Relaxed crystal structures

HoNiC2 (Amm2), relaxed in PBE:
{"group": "Amm2", "cell": {"a": 3.572, "b": 4.508, "c": 5.991}, "sites": [["Ho", "2a", 0, 0, 0], ["Ni", "2b", 0.5, 0, 0.3889], ["C", "4e", 0.5, 0.1523, 0.7001]]}

HoWC2 (Pnma), relaxed in PBE:
{"group": "Pnma", "cell": {"a": 5.709, "b": 3.365, "c": 10.771}, "sites": [["Ho", "4c", 0.0857, 0.25, 0.1371], ["W", "4c", 0.403, 0.25, 0.8896], ["C", "4c", 0.16, 0.25, 0.7525], ["C", "4c", 0.7245, 0.25, 0.0152]]}

HoAl3C3 (P63/mmc), relaxed in PBE:
{"group": "P6_3/mmc", "cell": {"a": 3.428, "c": 17.293}, "sites": [["Ho", "2a", 0, 0, 0], ["Al", "4f", "1/3", "2/3", 0.1332], ["Al", "2d", "1/3", "2/3", 0.75], ["C", "4f", "1/3", "2/3", 0.5923], ["C", "2c", "1/3", "2/3", 0.25]]}

Ho2Cr2C3 (C2/m), relaxed in PBE:
{"group": "C2/m", "cell": {"a": 10.413, "b": 3.358, "c": 5.537, "beta": 105.92}, "sites": [["Ho", "4i", 0.3936, 0, 0.1833], ["Cr", "4i", 0.1565, 0, 0.3895], ["C", "4i", 0.2844, 0, 0.7303], ["C", "2c", 0, 0, 0.5]]}

HoTa4C5 (I4/m), relaxed in PBE:
{"group": "I4/m", "cell": {"a": 7.205, "c": 4.564}, "sites": [["Ho", "2a", 0, 0, 0], ["Ta", "8h", 0.1995, 0.3974, 0], ["C", "2b", 0, 0, 0.5], ["C", "8h", 0.311, 0.1018, 0]]}

HoTa4C5 (R-3m), relaxed in PBE:
{"group": "R-3m", "cell": {"a": 3.211, "c": 39.977}, "sites": [["Ho", "3a", 0, 0, 0], ["Ta", "6c", 0, 0, 0.4033], ["Ta", "6c", 0, 0, 0.1984], ["C", "6c", 0, 0, 0.2934], ["C", "6c", 0, 0, 0.1027], ["C", "3b", 0, 0, 0.5]]}

HoHfTa3C5 (R3m), relaxed in PBE:
{"group": "R3m", "cell": {"a": 3.234, "c": 40.301}, "sites": [["Ho", "3a", 0, 0, 0], ["Ta", "3a", 0, 0, 0.4026], ["Hf", "3a", 0, 0, 0.8018], ["Ta", "3a", 0, 0, 0.2006], ["Ta", "3a", 0, 0, 0.5974], ["C", "3a", 0, 0, 0.7062], ["C", "3a", 0, 0, 0.1015], ["C", "3a", 0, 0, 0.5025], ["C", "3a", 0, 0, 0.8987], ["C", "3a", 0, 0, 0.294]]}

HoTiTa3C5 (R3m), no spin, relaxed in PBE:
{"group": "R3m", "cell": {"a": 3.196, "c": 39.726}, "sites": [["Ho", "3a", 0, 0, 0], ["Ta", "3a", 0, 0, 0.4042], ["Ti", "3a", 0, 0, 0.8008], ["Ta", "3a", 0, 0, 0.197], ["Ta", "3a", 0, 0, 0.5959], ["C", "3a", 0, 0, 0.7067], ["C", "3a", 0, 0, 0.1031], ["C", "3a", 0, 0, 0.4989], ["C", "3a", 0, 0, 0.8962], ["C", "3a", 0, 0, 0.2929]]}

HoTa3WC5 (P63mc), relaxed in PBE:
{"group": "P6_3mc", "cell": {"a": 3.173, "c": 26.857}, "sites": [["W", "2b", "1/3", "2/3", 0], ["C", "2b", "2/3", "1/3", 0.0472], ["Ta", "2a", 0, 0, 0.0974], ["C", "2b", "1/3", "2/3", 0.1413], ["Ho", "2b", "2/3", "1/3", 0.2035], ["C", "2a", 0, 0, 0.2613], ["Ta", "2b", "1/3", "2/3", 0.3069], ["C", "2b", "2/3", "1/3", 0.3564], ["Ta", "2a", 0, 0, 0.4018], ["C", "2b", "1/3", "2/3", 0.4522]]}

HoTa3WC5 (R3m), no spin, relaxed in PBE:
{"group": "R3m", "cell": {"a": 3.201, "c": 39.684}, "sites": [["Ho", "3a", 0, 0, 0], ["Ta", "3a", 0, 0, 0.4042], ["W", "3a", 0, 0, 0.8014], ["Ta", "3a", 0, 0, 0.1975], ["Ta", "3a", 0, 0, 0.5964], ["C", "3a", 0, 0, 0.7074], ["C", "3a", 0, 0, 0.1039], ["C", "3a", 0, 0, 0.499], ["C", "3a", 0, 0, 0.8964], ["C", "3a", 0, 0, 0.2933]]}

HoTa4C5 (C2/m), relaxed in PBE:
{"group": "C2/m", "cell": {"a": 10.718, "b": 3.216, "c": 7.922, "beta": 119.63}, "sites": [["Ho", "2a", 0, 0, 0], ["Ta", "4i", 0.2003, 0, 0.7944], ["Ta", "4i", 0.402, 0, 0.6002], ["C", "4i", 0.2057, 0, 0.3135], ["C", "4i", 0.3902, 0, 0.1085], ["C", "2c", 0, 0, 0.5]]}

HoB2C (Pbam), relaxed in PBE:
{"group": "Pbam", "cell": {"a": 6.721, "b": 6.827, "c": 3.702}, "sites": [["Ho", "4g", 0.312, 0.8074, 0], ["B", "4h", 0.0966, 0.5943, 0.5], ["B", "4h", 0.3476, 0.5331, 0.5], ["C", "4h", 0.4586, 0.3224, 0.5]]}

HoHfTa3C5 (Cm), relaxed in PBE:
{"group": "Cm", "cell": {"a": 10.262, "b": 4.598, "c": 7.272, "beta": 135.03}, "sites": [["Ho", "2a", 0, 0, 0], ["Hf", "2a", 0.3961, 0, 0.1962], ["Ta", "2a", 0.5997, 0, 0.7976], ["Ta", "2a", 0.1986, 0, 0.5968], ["Ta", "2a", 0.7995, 0, 0.4013], ["C", "2a", 0.4998, 0, -0.0075], ["C", "2a", 0.0976, 0, 0.785], ["C", "2a", 0.8957, 0, 0.2082], ["C", "2a", 0.3095, 0, 0.4158], ["C", "2a", 0.6916, 0, 0.5891]]}
